Relaxed structures: Ba0.5Pb0.5SnO3/BaSn0.25Ti0.75O3 on PbSnO3(001)

Each layer is strained to the substrate's lattice, and an alloy is one ordered cell. In a superlattice, the layers' middles were held while the interfaces relaxed.

Bulk Ba0.5Pb0.5SnO3, strained in its (001) plane, started from a⁻a⁻c⁻ tilts (Ba0.5Pb0.5SnO3), relaxed in r2SCAN:
{"group": "P2/c", "cell": {"a": 5.759, "b": 5.759, "c": 8.292, "beta": 90.19}, "sites": [["Ba", "2e", 0, 0.4977, 0.25], ["O", "2e", 0, 0.0151, 0.75], ["O", "2f", 0.5, 0.4647, 0.75], ["O", "4g", 0.2215, 0.279, 0.0064], ["O", "4g", 0.2815, 0.2188, 0.4919], ["Pb", "2f", 0.5, 0.0209, 0.75], ["Sn", "2a", 0, 0, 0], ["Sn", "2b", 0.5, 0.5, 0]]}

A superlattice of the two layers (18 Ba, 72 O, 6 Pb, 14 Sn and 10 Ti atoms), relaxed in r2SCAN:
120
Lattice="5.759 0 0 0 5.759 0 -0.0001 -0.0002 48.7757" pbc="T T T"
O 1.456 1.479 -0.003
O 4.264 1.475 0.009
Ti 2.916 2.862 0.007
O 1.449 4.28 0.028
Sn 0.001 5.743 0.034
O 4.257 4.296 0.052
O 2.735 2.828 2.027
Ba 2.908 5.736 2.035
O 0.047 0.175 2.072
Pb 0.232 2.764 2.052
O 4.494 4.155 4.028
Sn 5.756 0.001 4.139
O 4.162 1.278 4.145
Sn 2.899 2.884 4.115
O 1.593 4.468 4.104
O 1.289 1.6 4.208
Ba 2.838 0.04 6.21
O 3.088 2.976 6.203
Pb 5.613 3.021 6.196
O 5.677 5.547 6.209
O 1.308 1.572 8.127
Sn 0 0 8.285
O 4.192 1.313 8.284
Sn 2.88 2.88 8.285
O 1.567 4.446 8.287
O 4.451 4.187 8.443
O 0.102 0.22 10.357
Pb 0.131 2.75 10.357
O 2.661 2.776 10.357
Ba 2.917 5.722 10.357
O 4.451 4.187 12.27
Sn 0 0 12.428
O 4.192 1.313 12.429
Sn 2.88 2.88 12.428
O 1.567 4.446 12.427
O 1.308 1.572 12.586
Ba 2.842 0.037 14.499
O 3.098 2.983 14.499
Pb 5.628 3.009 14.499
O 5.657 5.539 14.499
O 1.313 1.566 16.438
O 4.196 1.317 16.556
Sn 2.884 2.882 16.57
O 1.562 4.442 16.571
Sn 5.755 5.756 16.565
O 4.442 4.196 16.709
O 0.071 0.207 18.634
Pb 0.153 2.736 18.645
O 2.679 2.789 18.642
Ba 2.916 5.725 18.633
O 4.464 4.164 20.638
Sn 0.001 0 20.695
O 4.169 1.295 20.732
Sn 2.861 2.875 20.722
O 1.588 4.474 20.688
O 1.271 1.598 20.797
Ba 2.851 0.018 22.79
O 3.016 2.93 22.803
Pb 5.532 3.001 22.776
O 5.715 5.586 22.754
Sn 5.757 0.01 24.785
O 1.502 1.462 24.766
O 4.301 1.474 24.788
Ti 2.841 2.881 24.808
O 1.49 4.282 24.81
O 4.311 4.276 24.819
O 0.021 0.047 26.847
O 2.874 2.892 26.791
Ba 5.747 2.851 26.788
Ba 2.889 5.727 26.807
O 1.487 1.51 28.793
O 4.274 1.513 28.787
Ti 2.877 2.728 28.792
O 1.406 4.383 28.787
O 4.365 4.385 28.778
Ti 0.008 5.603 28.782
O 0.001 0.033 30.727
Ba 0 2.849 30.767
O 2.882 2.905 30.776
Ba 2.883 5.726 30.768
Sn 0 0 32.781
O 1.476 1.476 32.781
O 4.283 1.476 32.781
Ti 2.879 2.879 32.781
O 1.476 4.283 32.781
O 4.283 4.283 32.781
O 0 0 34.841
Ba 2.879 0 34.812
Ba 0 2.879 34.812
O 2.879 2.879 34.799
Ti 0 0 36.78
O 1.441 1.441 36.78
O 4.318 1.441 36.78
Ti 2.879 2.879 36.78
O 1.441 4.318 36.78
O 4.318 4.318 36.78
O 0 0 38.719
Ba 2.879 0 38.748
Ba 0 2.879 38.748
O 2.879 2.879 38.761
O 1.476 1.475 40.78
O 4.279 1.475 40.78
Ti 2.878 2.871 40.785
O 1.472 4.282 40.783
O 4.283 4.282 40.784
Sn 5.757 5.755 40.785
O 5.757 0.037 42.845
Ba 5.758 2.847 42.805
O 2.876 2.897 42.798
Ba 2.875 5.722 42.803
O 1.485 1.513 44.801
O 4.271 1.51 44.793
Ti 2.881 2.727 44.787
O 1.392 4.384 44.793
O 4.35 4.381 44.785
Ti 5.75 5.598 44.798
O 5.737 0.022 46.74
Ba 0.011 2.846 46.799
O 2.885 2.91 46.797
Ba 2.868 5.72 46.78
